Relaxed surfaces of NiLiAu6 (Fm-3m)

Miller indices refer to the conventional cell with roughly a = 8.0 Å. A slab's termination, or an adsorbate's site, needn't be the most stable one. Unless it was free, the lattice is the bulk crystal's, which may come from another functional.

A (111) slab with CO added as an adsorbate (Au12CLi2Ni2O), relaxed in RPBE with the first 8 atoms held:
18
Lattice="5.7697 0 0 -2.8849 4.9967 0 0 0 21.2864" pbc="T T F"
Li 0 0 5.654
Au -1.424 2.509 5.829
Au 1.424 2.509 5.829
Au 0 4.976 5.829
Au 1.442 0.833 8.215
Au 4.327 0.833 8.215
Ni 0 3.331 8.215
Au 2.885 3.331 8.215
Au 0 1.676 10.579
Au -1.438 4.162 10.581
Au 1.436 4.162 10.58
Li 2.885 1.667 10.679
Ni 2.885 4.996 12.941
Au 2.884 0.024 13.007
Au 1.463 2.486 13.007
Au 4.306 2.486 13.007
C -0.003 0.007 14.72
O -0.006 0.014 15.876
